Relaxed point defects in AlIn2GaSb4 (I-4)

Each is one defect in a periodic cell, named by the atoms that it adds and removes. Nearby atoms may have rearranged, and its site needn't be the most stable one. Unless it was free, the lattice is the bulk crystal's, which may come from another functional.

Ga in place of one Sb atom (Al16Ga17In32Sb63, charge -2), relaxed in r2SCAN:
128
Lattice="0 -12.7152 -12.6569 -12.7152 0 -12.6569 12.7152 0 -12.6569" pbc="T T T"
In 0.007 -9.535 -34.781
Sb 1.73 -11.136 -33.202
In 6.334 -12.684 -31.601
Al -3.171 -9.551 -31.648
In 0.027 -6.371 -31.607
Sb 4.73 -11.007 -30.012
Sb -1.568 -10.942 -30.038
Sb 1.578 -8.11 -30.029
In -9.529 -12.709 -28.475
In -3.137 -12.702 -28.48
In 9.525 -12.709 -28.464
Ga -6.339 -9.534 -28.486
In 3.198 -6.394 -28.467
Ga 0.146 -9.684 -28.364
In -3.155 -6.366 -28.434
In 2.995 -12.544 -28.287
Sb -4.882 -11.102 -26.896
Sb 7.791 -11.105 -26.899
Sb -1.401 -7.987 -26.937
Sb 4.893 -7.991 -26.859
Sb 1.458 -4.765 -26.901
Ga 1.353 -11.134 -26.848
In 3.01 -9.681 -25.491
Al 0.068 -12.634 -25.405
Al -6.342 -12.705 -25.328
In -9.529 -9.526 -25.302
In -3.126 -9.521 -25.309
In 9.526 -9.536 -25.308
Al 0.005 -6.385 -25.318
In -3.18 -3.178 -25.301
In 3.18 -3.184 -25.307
Sb 4.735 -11.218 -23.771
Sb 1.644 -7.827 -23.767
Sb -7.939 -11.26 -23.728
Sb -1.573 -11.288 -23.737
Sb 11.131 -11.257 -23.727
Sb -4.757 -7.809 -23.738
Sb 7.943 -7.802 -23.725
Sb -1.578 -4.905 -23.735
Sb 4.777 -4.905 -23.726
Sb 1.595 -1.444 -23.725
Ga -3.175 -12.687 -22.158
Ga 3.19 -12.705 -22.197
Ga 9.533 -12.714 -22.158
In 6.338 -9.553 -22.165
In 0.015 -9.519 -22.192
Ga -3.172 -6.352 -22.163
Ga 3.159 -6.357 -22.173
Ga -9.537 -12.7 -22.145
In -6.346 -9.525 -22.14
In -0.002 -3.176 -22.136
Sb -4.636 -11.14 -20.559
Sb 1.731 -11.136 -20.592
Sb 8.082 -11.131 -20.58
Sb -8.082 -7.928 -20.573
Sb -1.714 -7.933 -20.585
Sb 4.633 -7.92 -20.581
Sb 10.99 -7.924 -20.559
Sb -4.627 -4.779 -20.576
Sb 1.735 -4.777 -20.571
Sb 8.088 -4.78 -20.569
Sb -1.72 -1.559 -20.568
Sb 4.631 -1.565 -20.561
In 0.007 -12.706 -18.991
Al -9.52 -9.523 -18.966
Al -3.174 -9.526 -19.004
Al 3.181 -9.534 -19.011
In -6.353 -6.353 -18.974
In 0.001 -6.351 -18.983
In 6.355 -6.356 -18.969
Al -3.176 -3.171 -19.001
Al 3.157 -3.159 -18.984
In -6.35 0.001 -18.982
In -0.002 -0.002 -18.926
Sb -1.591 -10.986 -17.402
Sb 4.773 -10.977 -17.404
Sb -4.762 -8.087 -17.4
Sb 1.599 -8.081 -17.402
Sb 7.963 -8.076 -17.399
Sb -7.949 -4.626 -17.394
Sb -1.588 -4.622 -17.404
Sb 4.767 -4.612 -17.402
Sb 11.124 -4.63 -17.398
Sb -4.756 -1.717 -17.397
Sb 1.631 -1.699 -17.363
Sb 7.943 -1.724 -17.401
Ga -6.386 -9.522 -15.836
Ga -0.001 -9.528 -15.835
In -3.181 -6.349 -15.821
In 3.178 -6.337 -15.809
Ga -12.705 -3.185 -15.829
Ga -6.349 -3.175 -15.836
Ga 6.342 -3.153 -15.811
Ga 0.002 -3.149 -15.844
Sb 7.808 -4.743 -14.251
Sb 4.873 -1.557 -14.288
Sb 1.454 -11.103 -14.244
Sb -1.451 -7.957 -14.241
Sb 4.912 -7.956 -14.248
Sb -4.911 -4.752 -14.241
Sb 1.451 -4.728 -14.241
Sb -7.802 -1.599 -14.242
Sb -1.442 -1.603 -14.225
Sb 11.268 -1.602 -14.247
Al 0.002 -12.712 -12.667
Al -6.365 -6.366 -12.681
Al 0.007 -6.345 -12.67
Al 6.367 -6.349 -12.667
In -3.173 -3.174 -12.661
In 3.195 -3.135 -12.653
Al 6.323 0 -12.664
Sb 1.589 -7.801 -11.067
Sb -1.585 -4.903 -11.067
Sb 4.77 -4.897 -11.081
Sb -4.762 -1.444 -11.067
Sb 1.568 -1.431 -11.084
Sb 7.944 -1.44 -11.08
Ga -3.173 -6.359 -9.5
Ga 3.189 -6.346 -9.498
In -6.359 -3.168 -9.482
In 0.02 -3.166 -9.49
In 6.36 -3.17 -9.488
Sb 1.729 -4.781 -7.909
Sb -1.731 -1.569 -7.918
Sb 4.627 -1.561 -7.922
Al -3.174 -3.171 -6.333
Al 3.19 -3.176 -6.343
Sb 1.595 -1.723 -4.747
